Relaxed surfaces of Ru2IrO6 (P321)

Miller indices refer to the conventional cell with roughly a = 8.8 Å, c = 4.3 Å. A slab's termination, or an adsorbate's site, needn't be the most stable one. Unless it was free, the lattice is the bulk crystal's, which may come from another functional.

A (11-21) slab (9 Ir, 54 O and 18 Ru atoms), relaxed in RPBE with the first 30 atoms held:
81
Lattice="9.8028 0 0 -1.9311 9.6107 0 0 0 23.6642" pbc="T T F"
O 5.766 4.355 10.243
O 1.933 7.648 10.316
O -0.191 1.092 10.432
O 4.706 0.617 10.793
O 0.881 3.601 10.818
O 6.817 6.904 10.904
Ir 8.853 2.829 11.092
Ir 1.048 9.259 11.12
O 7 2.092 11.319
O 3.134 5.093 11.347
O -0.705 8.344 11.456
Ru 6.503 0.16 11.572
Ru -1.124 6.407 11.572
Ru 2.592 3.164 11.727
O 8.046 4.535 11.773
O 4.184 7.794 11.89
O 2.095 1.232 11.979
Ru 6.187 3.77 12.088
Ru 2.477 6.809 12.088
Ru 0.296 0.361 12.248
O 0.672 5.949 12.351
O 6.356 9.179 12.363
O 4.408 2.857 12.467
Ir 5.941 7.253 12.659
O 9.248 2.086 12.913
O 1.658 8.479 12.866
O 5.426 5.358 12.994
O 7.747 6.773 13.349
O 5.844 0.455 13.421
O 1.789 3.51 13.538
O -0.235 5.072 7.298
O 5.569 8.24 7.368
O 8.754 1.129 7.731
O 0.873 7.654 7.673
O 4.925 4.387 7.882
Ir 7.053 0.388 8.011
Ir -0.77 6.781 8.052
O 3.099 9.375 8.142
O 1.1 2.644 8.261
O 7.152 5.964 8.305
O 6.102 2.097 8.545
Ru 2.538 7.461 8.521
Ru 6.682 4.025 8.56
Ru 0.61 0.865 8.653
O 2.242 5.373 8.66
O 8.019 8.413 8.706
Ru 0.532 4.305 8.886
Ru 4.274 1.357 9.075
Ru 6.196 7.546 9.075
O 4.339 6.76 9.166
O 2.439 0.443 9.331
O 8.502 3.514 9.256
Ir 3.952 4.849 9.507
O -0.292 6.034 9.829
O 5.286 9.236 9.844
O 3.451 2.955 9.895
O 6.721 3.075 13.911
O 2.866 6.035 13.931
O -0.985 9.367 13.981
Ir 4.976 2.119 14.248
Ir 1.064 5.23 14.346
O 5.117 7.552 14.454
Ru 8.505 2.553 14.599
O 3.203 1.311 14.668
O -0.818 4.494 14.699
Ru 4.649 5.535 14.77
Ru 0.945 8.877 14.751
O 0.232 6.892 14.979
O 4.101 3.672 15.15
Ru 4.319 9.249 15.146
O 8.115 0.668 15.196
Ru 8.003 6.221 15.197
Ru 2.158 2.947 15.306
O 2.655 8.493 15.442
O 0.421 2.037 15.56
O 6.326 5.441 15.586
Ir 0.131 0.008 15.77
O 5.727 1.364 15.862
O 7.505 7.828 16.038
O 1.676 4.606 16.142
O 0.011 9.306 16.359

A (11-21) slab (9 Ir, 54 O and 18 Ru atoms), relaxed in RPBE with the first 41 atoms held:
81
Lattice="9.8028 0 0 -1.9311 9.6107 0 0 0 23.6642" pbc="T T F"
O -0.235 5.072 6.048
O 5.569 8.24 6.118
O 0.873 7.654 6.423
O 8.754 1.129 6.481
O 4.925 4.387 6.632
Ir 7.053 0.388 6.761
Ir -0.77 6.781 6.802
O 3.099 9.375 6.892
O 1.1 2.644 7.011
O 7.152 5.964 7.055
O 6.102 2.097 7.295
Ru 6.682 4.025 7.31
Ru 2.538 7.461 7.271
Ru 0.61 0.865 7.403
O 2.242 5.373 7.41
O 8.019 8.413 7.456
Ru 0.532 4.305 7.636
Ru 4.274 1.357 7.825
Ru 6.196 7.546 7.825
O 4.339 6.76 7.916
O 8.502 3.514 8.006
O 2.439 0.443 8.081
Ir 3.952 4.849 8.257
O 3.451 2.955 8.645
O -0.292 6.034 8.579
O 5.286 9.236 8.594
O 5.766 4.355 8.993
O 1.933 7.648 9.066
O -0.191 1.092 9.182
O 4.706 0.617 9.543
O 0.881 3.601 9.568
O 6.817 6.904 9.654
Ir 8.853 2.829 9.842
Ir 1.048 9.259 9.87
O 7 2.092 10.069
O 3.134 5.093 10.097
O -0.705 8.344 10.206
Ru 6.503 0.16 10.322
Ru -1.124 6.407 10.322
Ru 2.592 3.164 10.477
O 8.046 4.535 10.523
O 4.196 7.786 10.642
O 2.11 1.223 10.733
Ru 6.179 3.742 10.879
Ru 2.487 6.806 10.862
Ru 0.322 0.376 11.045
O 4.362 2.89 11.208
O 6.37 9.205 11.159
O 0.689 5.974 11.253
Ir 5.96 7.289 11.418
O 1.68 8.521 11.635
O 9.311 2.126 11.68
O 5.428 5.391 11.705
O 7.772 6.807 12.112
O 5.923 0.561 12.179
O 1.741 3.535 12.187
O 6.808 3.156 12.708
O 2.904 6.068 12.694
O -0.939 9.388 12.757
Ir 5.043 2.221 12.966
Ir 1.102 5.25 13.137
O 5.166 7.631 13.213
O 3.265 1.39 13.402
Ru 8.571 2.607 13.374
O -0.771 4.543 13.493
Ru 4.693 5.609 13.505
Ru 1.013 8.928 13.508
O 0.297 6.922 13.801
O 4.13 3.761 13.861
Ru 4.387 9.333 13.894
O 8.171 0.721 13.979
Ru 2.205 3.028 13.982
Ru 8.049 6.28 13.966
O 2.726 8.575 14.194
O 0.485 2.087 14.304
O 6.366 5.508 14.319
Ir 0.197 0.065 14.551
O 5.75 1.457 14.587
O 7.56 7.883 14.819
O 1.733 4.623 14.921
O 0.078 9.353 15.108

A (11-21) slab with H added as an adsorbate (1 H, 9 Ir, 54 O and 18 Ru atoms), relaxed in RPBE with the first 40 atoms held:
82
Lattice="9.8028 0 0 -1.9311 9.6107 0 0 0 23.6642" pbc="T T F"
O 0.011 9.306 6.056
O 1.676 4.606 6.272
O 7.505 7.828 6.376
Ir 0.131 0.008 6.644
O 5.727 1.364 6.552
O 6.326 5.441 6.828
O 0.421 2.037 6.854
O 2.655 8.493 6.973
Ru 2.158 2.947 7.108
O 8.115 0.668 7.218
Ru 8.003 6.221 7.217
O 4.101 3.672 7.264
Ru 4.319 9.249 7.269
O 0.232 6.892 7.435
Ru 4.649 5.535 7.644
O 3.203 1.311 7.747
O -0.818 4.494 7.715
Ru 0.945 8.877 7.664
Ru 8.505 2.553 7.815
O 5.117 7.552 7.96
Ir 1.064 5.23 8.068
Ir 4.976 2.119 8.166
O -0.985 9.367 8.433
O 6.721 3.075 8.503
O 2.866 6.035 8.483
O 1.789 3.51 8.876
O 5.844 0.455 8.993
O 7.747 6.773 9.066
O 5.426 5.358 9.42
O 9.248 2.086 9.502
O 1.658 8.479 9.548
Ir 5.941 7.253 9.755
O 4.408 2.857 9.947
O 0.672 5.949 10.063
O 6.356 9.179 10.052
Ru 0.296 0.361 10.167
Ru 6.187 3.77 10.326
Ru 2.477 6.809 10.326
O 2.095 1.232 10.435
O 4.184 7.794 10.524
O 8.051 4.524 10.624
Ru 2.576 3.144 10.702
Ru -1.126 6.391 10.842
Ru 6.525 0.153 10.852
O -0.699 8.373 11.004
O 6.985 2.092 11.126
O 3.105 5.094 11.121
Ir 8.841 2.818 11.321
Ir 1.044 9.283 11.331
O 4.737 0.619 11.535
O 6.817 6.888 11.54
O 0.859 3.59 11.635
O 9.534 1.055 12.006
O 1.9 7.631 12.065
O 5.688 4.318 12.165
O 3.393 2.908 12.508
O -0.272 6.055 12.54
O 5.276 9.196 12.599
Ir 3.888 4.799 12.917
O 8.437 3.494 13.147
O 2.326 0.396 13.152
Ru 4.21 1.276 13.259
O 4.298 6.706 13.29
Ru 6.17 7.469 13.36
Ru 0.431 4.358 13.571
Ru 0.54 0.881 13.79
Ru 6.652 3.949 13.813
O 2.181 5.351 13.763
O 7.992 8.267 13.805
O 5.975 2.051 13.852
Ru 2.488 7.414 13.874
O 7.098 5.853 14.125
O 1.015 2.662 14.195
O 3.052 9.316 14.221
Ir 6.974 0.35 14.428
Ir -0.796 6.637 14.369
O 8.681 1.078 14.7
O 4.76 4.289 14.734
O 0.854 7.559 14.746
O 5.519 8.197 15.036
O -0.274 4.99 15.277
H 4.807 5.084 15.298

A (11-21) slab (9 Ir, 54 O and 18 Ru atoms), relaxed in RPBE with the first 40 atoms held:
81
Lattice="9.8028 0 0 -1.9311 9.6107 0 0 0 23.6642" pbc="T T F"
O 0.011 9.306 6.056
O 1.676 4.606 6.272
O 7.505 7.828 6.376
Ir 0.131 0.008 6.644
O 5.727 1.364 6.552
O 6.326 5.441 6.828
O 0.421 2.037 6.854
O 2.655 8.493 6.973
Ru 2.158 2.947 7.108
O 8.115 0.668 7.218
Ru 8.003 6.221 7.217
O 4.101 3.672 7.264
Ru 4.319 9.249 7.269
O 0.232 6.892 7.435
Ru 4.649 5.535 7.644
O 3.203 1.311 7.747
O -0.818 4.494 7.715
Ru 0.945 8.877 7.664
Ru 8.505 2.553 7.815
O 5.117 7.552 7.96
Ir 1.064 5.23 8.068
Ir 4.976 2.119 8.166
O -0.985 9.367 8.433
O 6.721 3.075 8.503
O 2.866 6.035 8.483
O 1.789 3.51 8.876
O 5.844 0.455 8.993
O 7.747 6.773 9.066
O 5.426 5.358 9.42
O 9.248 2.086 9.502
O 1.658 8.479 9.548
Ir 5.941 7.253 9.755
O 4.408 2.857 9.947
O 0.672 5.949 10.063
O 6.356 9.179 10.052
Ru 0.296 0.361 10.167
Ru 6.187 3.77 10.326
Ru 2.477 6.809 10.326
O 2.095 1.232 10.435
O 4.184 7.794 10.524
O 8.054 4.521 10.626
Ru 2.582 3.146 10.705
Ru 6.528 0.155 10.847
Ru -1.123 6.388 10.843
O -0.697 8.371 11.004
O 6.991 2.097 11.128
O 3.079 5.105 11.122
Ir 8.847 2.823 11.331
Ir 1.046 9.279 11.33
O 4.739 0.616 11.526
O 6.819 6.887 11.539
O 0.868 3.585 11.636
O 9.537 1.055 12.01
O 1.898 7.626 12.071
O 5.694 4.308 12.16
O 3.395 2.896 12.518
O -0.266 6.041 12.54
O 5.272 9.188 12.583
Ir 3.889 4.791 12.932
O 2.326 0.381 13.156
O 8.443 3.489 13.166
O 4.285 6.697 13.25
Ru 4.213 1.254 13.253
Ru 6.171 7.457 13.364
Ru 0.438 4.335 13.575
Ru 0.541 0.863 13.791
Ru 6.604 3.937 13.847
O 2.191 5.332 13.787
O 7.994 8.247 13.807
O 5.98 2.007 13.851
Ru 2.484 7.398 13.877
O 7.111 5.857 14.112
O 1.028 2.642 14.192
O 3.054 9.292 14.213
Ir 6.979 0.312 14.418
Ir -0.795 6.614 14.365
O 4.868 4.333 14.544
O 8.687 1.042 14.7
O 0.854 7.525 14.757
O 5.521 8.163 15.041
O -0.277 4.962 15.268

A (11-21) slab with O2H added as an adsorbate (1 H, 9 Ir, 56 O and 18 Ru atoms), relaxed in RPBE with the first 40 atoms held:
84
Lattice="9.8028 0 0 -1.9311 9.6107 0 0 0 23.6642" pbc="T T F"
O 0.011 9.306 6.056
O 1.676 4.606 6.272
O 7.505 7.828 6.376
Ir 0.131 0.008 6.644
O 5.727 1.364 6.552
O 6.326 5.441 6.828
O 0.421 2.037 6.854
O 2.655 8.493 6.973
Ru 2.158 2.947 7.108
O 8.115 0.668 7.218
Ru 8.003 6.221 7.217
O 4.101 3.672 7.264
Ru 4.319 9.249 7.269
O 0.232 6.892 7.435
Ru 4.649 5.535 7.644
O 3.203 1.311 7.747
O -0.818 4.494 7.715
Ru 0.945 8.877 7.664
Ru 8.505 2.553 7.815
O 5.117 7.552 7.96
Ir 1.064 5.23 8.068
Ir 4.976 2.119 8.166
O -0.985 9.367 8.433
O 6.721 3.075 8.503
O 2.866 6.035 8.483
O 1.789 3.51 8.876
O 5.844 0.455 8.993
O 7.747 6.773 9.066
O 5.426 5.358 9.42
O 9.248 2.086 9.502
O 1.658 8.479 9.548
Ir 5.941 7.253 9.755
O 4.408 2.857 9.947
O 0.672 5.949 10.063
O 6.356 9.179 10.052
Ru 0.296 0.361 10.167
Ru 6.187 3.77 10.326
Ru 2.477 6.809 10.326
O 2.095 1.232 10.435
O 4.184 7.794 10.524
O 8.049 4.54 10.617
Ru 2.577 3.146 10.69
Ru -1.121 6.399 10.841
Ru 6.547 0.126 10.872
O -0.697 8.374 11.003
O 6.99 2.084 11.111
O 3.097 5.096 11.088
Ir 8.828 2.834 11.32
Ir 1.047 9.28 11.328
O 4.751 0.6 11.519
O 6.813 6.899 11.538
O 0.858 3.589 11.622
O 9.532 1.064 11.98
O 1.902 7.624 12.063
O 5.742 4.32 12.169
O 3.4 2.9 12.498
O -0.266 6.051 12.537
O 5.306 9.231 12.694
Ir 3.934 4.785 12.868
O 2.308 0.41 13.15
Ru 4.188 1.247 13.231
O 8.41 3.496 13.161
O 4.315 6.689 13.191
Ru 6.206 7.48 13.347
Ru 0.444 4.335 13.565
O 2.214 5.313 13.733
Ru 0.505 0.84 13.769
O 5.953 1.972 13.82
O 8.01 8.247 13.757
Ru 2.515 7.369 13.85
Ru 6.66 3.906 14.033
O 0.999 2.625 14.169
O 7.147 5.883 14.168
O 3.039 9.281 14.203
Ir -0.767 6.612 14.37
O 4.889 4.352 14.47
Ir 6.859 0.333 14.624
O 8.684 0.968 14.662
O 0.881 7.534 14.729
O 5.498 8.141 14.983
O -0.148 4.998 15.262
O 7.177 3.61 15.825
H 7.004 2.684 16.138
O 6.514 0.855 16.303

A (11-21) slab with O2H added as an adsorbate (1 H, 9 Ir, 56 O and 18 Ru atoms), relaxed in RPBE with the first 41 atoms held:
84
Lattice="9.8028 0 0 -1.9311 9.6107 0 0 0 23.6642" pbc="T T F"
O -0.235 5.072 6.048
O 5.569 8.24 6.118
O 0.873 7.654 6.423
O 8.754 1.129 6.481
O 4.925 4.387 6.632
Ir 7.053 0.388 6.761
Ir -0.77 6.781 6.802
O 3.099 9.375 6.892
O 1.1 2.644 7.011
O 7.152 5.964 7.055
O 6.102 2.097 7.295
Ru 6.682 4.025 7.31
Ru 2.538 7.461 7.271
Ru 0.61 0.865 7.403
O 2.242 5.373 7.41
O 8.019 8.413 7.456
Ru 0.532 4.305 7.636
Ru 4.274 1.357 7.825
Ru 6.196 7.546 7.825
O 4.339 6.76 7.916
O 8.502 3.514 8.006
O 2.439 0.443 8.081
Ir 3.952 4.849 8.257
O 3.451 2.955 8.645
O -0.292 6.034 8.579
O 5.286 9.236 8.594
O 5.766 4.355 8.993
O 1.933 7.648 9.066
O -0.191 1.092 9.182
O 4.706 0.617 9.543
O 0.881 3.601 9.568
O 6.817 6.904 9.654
Ir 8.853 2.829 9.842
Ir 1.048 9.259 9.87
O 7 2.092 10.069
O 3.134 5.093 10.097
O -0.705 8.344 10.206
Ru 6.503 0.16 10.322
Ru -1.124 6.407 10.322
Ru 2.592 3.164 10.477
O 8.046 4.535 10.523
O 4.19 7.787 10.64
O 2.126 1.226 10.739
Ru 6.176 3.748 10.859
Ru 2.482 6.812 10.872
Ru 0.35 0.349 11.033
O 6.379 9.197 11.142
O 4.363 2.88 11.22
O 0.687 5.967 11.253
Ir 5.946 7.29 11.42
O 9.336 2.118 11.642
O 1.667 8.511 11.647
O 5.41 5.389 11.692
O 7.764 6.792 12.09
O 5.856 0.512 12.194
O 1.74 3.523 12.188
O 6.772 3.123 12.663
O 2.886 6.056 12.701
O -0.892 9.376 12.798
Ir 5.018 2.193 12.989
Ir 1.089 5.23 13.123
O 5.143 7.594 13.225
Ru 8.548 2.582 13.312
O -0.79 4.508 13.446
O 3.238 1.374 13.464
Ru 4.678 5.59 13.499
Ru 0.96 8.924 13.554
O 8.136 0.667 13.7
O 0.276 6.899 13.812
O 4.103 3.744 13.869
Ru 8.053 6.221 13.914
Ru 2.163 2.998 13.993
Ru 4.444 9.362 13.978
O 2.706 8.676 14.189
O 0.427 2.053 14.269
O 6.364 5.441 14.28
Ir 0.058 0.036 14.551
O 5.79 1.495 14.608
O 7.481 7.797 14.734
O 1.692 4.594 14.919
O -0.046 9.297 15.139
H 5.987 8.145 15.79
O 5.539 9.013 15.974
O 8.734 0.209 16.211

A (11-21) slab with O2H added as an adsorbate (1 H, 9 Ir, 56 O and 18 Ru atoms), relaxed in RPBE with the first 41 atoms held:
84
Lattice="9.8028 0 0 -1.9311 9.6107 0 0 0 23.6642" pbc="T T F"
O -0.235 5.072 6.048
O 5.569 8.24 6.118
O 0.873 7.654 6.423
O 8.754 1.129 6.481
O 4.925 4.387 6.632
Ir 7.053 0.388 6.761
Ir -0.77 6.781 6.802
O 3.099 9.375 6.892
O 1.1 2.644 7.011
O 7.152 5.964 7.055
O 6.102 2.097 7.295
Ru 6.682 4.025 7.31
Ru 2.538 7.461 7.271
Ru 0.61 0.865 7.403
O 2.242 5.373 7.41
O 8.019 8.413 7.456
Ru 0.532 4.305 7.636
Ru 4.274 1.357 7.825
Ru 6.196 7.546 7.825
O 4.339 6.76 7.916
O 8.502 3.514 8.006
O 2.439 0.443 8.081
Ir 3.952 4.849 8.257
O 3.451 2.955 8.645
O -0.292 6.034 8.579
O 5.286 9.236 8.594
O 5.766 4.355 8.993
O 1.933 7.648 9.066
O -0.191 1.092 9.182
O 4.706 0.617 9.543
O 0.881 3.601 9.568
O 6.817 6.904 9.654
Ir 8.853 2.829 9.842
Ir 1.048 9.259 9.87
O 7 2.092 10.069
O 3.134 5.093 10.097
O -0.705 8.344 10.206
Ru 6.503 0.16 10.322
Ru -1.124 6.407 10.322
Ru 2.592 3.164 10.477
O 8.046 4.535 10.523
O 4.194 7.773 10.646
O 2.111 1.222 10.736
Ru 6.178 3.772 10.888
Ru 2.495 6.79 10.867
Ru 0.323 0.366 11.033
O 6.372 9.191 11.149
O 4.371 2.89 11.191
O 0.693 5.96 11.252
Ir 5.944 7.255 11.414
O 1.677 8.502 11.61
O 9.324 2.115 11.667
O 5.412 5.388 11.749
O 7.766 6.799 12.091
O 5.93 0.53 12.191
O 1.734 3.522 12.18
O 6.821 3.128 12.687
O 2.879 6.09 12.726
O -0.909 9.367 12.755
Ir 5.068 2.195 12.933
Ir 1.112 5.231 13.139
O 5.17 7.552 13.225
O 3.282 1.377 13.364
Ru 8.576 2.579 13.358
O -0.763 4.51 13.474
Ru 1.02 8.92 13.497
O 4.123 3.751 13.84
Ru 4.604 5.677 13.803
O 0.299 6.899 13.798
O 8.186 0.691 13.94
Ru 8.051 6.232 13.924
Ru 2.215 3.009 13.96
O 2.718 8.624 14.132
Ru 4.452 9.299 14.084
O 0.497 2.042 14.288
O 6.443 5.34 14.273
Ir 0.206 0.024 14.531
O 5.75 1.439 14.554
O 7.626 7.828 14.771
O 1.662 4.563 14.921
O 0.095 9.373 15.108
O 4.044 6.143 15.363
O 4.955 8.777 15.846
H 4.635 7.858 16.017

A (11-21) slab with O2H added as an adsorbate (1 H, 9 Ir, 56 O and 18 Ru atoms), relaxed in RPBE with the first 41 atoms held:
84
Lattice="9.8028 0 0 -1.9311 9.6107 0 0 0 23.6642" pbc="T T F"
O -0.235 5.072 6.048
O 5.569 8.24 6.118
O 0.873 7.654 6.423
O 8.754 1.129 6.481
O 4.925 4.387 6.632
Ir 7.053 0.388 6.761
Ir -0.77 6.781 6.802
O 3.099 9.375 6.892
O 1.1 2.644 7.011
O 7.152 5.964 7.055
O 6.102 2.097 7.295
Ru 6.682 4.025 7.31
Ru 2.538 7.461 7.271
Ru 0.61 0.865 7.403
O 2.242 5.373 7.41
O 8.019 8.413 7.456
Ru 0.532 4.305 7.636
Ru 4.274 1.357 7.825
Ru 6.196 7.546 7.825
O 4.339 6.76 7.916
O 8.502 3.514 8.006
O 2.439 0.443 8.081
Ir 3.952 4.849 8.257
O 3.451 2.955 8.645
O -0.292 6.034 8.579
O 5.286 9.236 8.594
O 5.766 4.355 8.993
O 1.933 7.648 9.066
O -0.191 1.092 9.182
O 4.706 0.617 9.543
O 0.881 3.601 9.568
O 6.817 6.904 9.654
Ir 8.853 2.829 9.842
Ir 1.048 9.259 9.87
O 7 2.092 10.069
O 3.134 5.093 10.097
O -0.705 8.344 10.206
Ru 6.503 0.16 10.322
Ru -1.124 6.407 10.322
Ru 2.592 3.164 10.477
O 8.046 4.535 10.523
O 4.187 7.783 10.636
O 2.121 1.224 10.738
Ru 6.178 3.746 10.853
Ru 2.479 6.807 10.869
Ru 0.342 0.358 11.034
O 6.379 9.196 11.143
O 4.369 2.874 11.216
O 0.685 5.964 11.256
Ir 5.946 7.288 11.419
O 9.342 2.12 11.643
O 1.666 8.51 11.646
O 5.414 5.383 11.681
O 7.766 6.793 12.087
O 5.857 0.498 12.176
O 1.746 3.521 12.188
O 6.775 3.119 12.661
O 2.885 6.052 12.696
O -0.892 9.373 12.802
Ir 5.032 2.169 12.971
Ir 1.092 5.227 13.13
O 5.145 7.609 13.224
Ru 8.551 2.586 13.31
O 3.257 1.358 13.444
O -0.785 4.502 13.457
Ru 4.677 5.59 13.479
Ru 1 8.914 13.557
O 8.147 0.671 13.736
O 0.283 6.892 13.819
O 4.117 3.731 13.865
Ru 8.047 6.226 13.919
Ru 2.18 2.992 13.986
Ru 4.48 9.328 14.044
O 2.705 8.644 14.225
O 0.437 2.051 14.282
O 6.365 5.445 14.268
Ir 0.088 0.016 14.513
O 5.818 1.473 14.599
O 7.52 7.808 14.708
O 1.702 4.583 14.92
O -0.017 9.324 15.128
O 5.196 8.856 15.836
O 6.445 9.608 16.266
H 8.004 0.892 16.421

A (11-21) slab with S added as an adsorbate (9 Ir, 54 O, 18 Ru and 1 S atoms), relaxed in RPBE with the first 40 atoms held:
82
Lattice="9.8028 0 0 -1.9311 9.6107 0 0 0 23.6642" pbc="T T F"
O 0.011 9.306 6.056
O 1.676 4.606 6.272
O 7.505 7.828 6.376
Ir 0.131 0.008 6.644
O 5.727 1.364 6.552
O 6.326 5.441 6.828
O 0.421 2.037 6.854
O 2.655 8.493 6.973
Ru 2.158 2.947 7.108
O 8.115 0.668 7.218
Ru 8.003 6.221 7.217
O 4.101 3.672 7.264
Ru 4.319 9.249 7.269
O 0.232 6.892 7.435
Ru 4.649 5.535 7.644
O 3.203 1.311 7.747
O -0.818 4.494 7.715
Ru 0.945 8.877 7.664
Ru 8.505 2.553 7.815
O 5.117 7.552 7.96
Ir 1.064 5.23 8.068
Ir 4.976 2.119 8.166
O -0.985 9.367 8.433
O 6.721 3.075 8.503
O 2.866 6.035 8.483
O 1.789 3.51 8.876
O 5.844 0.455 8.993
O 7.747 6.773 9.066
O 5.426 5.358 9.42
O 9.248 2.086 9.502
O 1.658 8.479 9.548
Ir 5.941 7.253 9.755
O 4.408 2.857 9.947
O 0.672 5.949 10.063
O 6.356 9.179 10.052
Ru 0.296 0.361 10.167
Ru 6.187 3.77 10.326
Ru 2.477 6.809 10.326
O 2.095 1.232 10.435
O 4.184 7.794 10.524
O 8.048 4.526 10.618
Ru 2.609 3.148 10.721
Ru 6.515 0.163 10.82
Ru -1.123 6.386 10.849
O -0.705 8.359 11.006
O 6.992 2.096 11.112
O 3.102 5.098 11.141
Ir 8.839 2.824 11.318
Ir 1.042 9.261 11.319
O 6.813 6.912 11.544
O 4.729 0.6 11.556
O 0.874 3.589 11.641
O 9.555 1.059 11.998
O 5.707 4.281 12.143
O 1.885 7.607 12.078
O 5.3 9.217 12.507
O 3.443 2.888 12.557
O -0.276 5.993 12.576
Ir 3.954 4.772 12.939
O 2.37 0.391 13.133
O 8.464 3.478 13.146
Ru 4.268 1.247 13.306
O 4.296 6.706 13.254
Ru 6.141 7.54 13.382
Ru 0.462 4.32 13.5
Ru 0.574 0.85 13.773
O 2.223 5.294 13.797
O 8.019 8.294 13.785
Ru 2.475 7.359 13.886
O 6.089 1.913 13.964
Ru 6.729 3.918 14.047
O 7.095 5.944 14.059
O 0.995 2.63 14.193
O 3.077 9.226 14.205
Ir 7.025 0.183 14.397
Ir -0.848 6.635 14.351
O 4.948 4.352 14.561
O 8.737 0.947 14.689
O 0.877 7.438 14.807
O 5.552 8.088 15.179
O -0.489 4.83 15.442
S 7.952 3.954 15.91
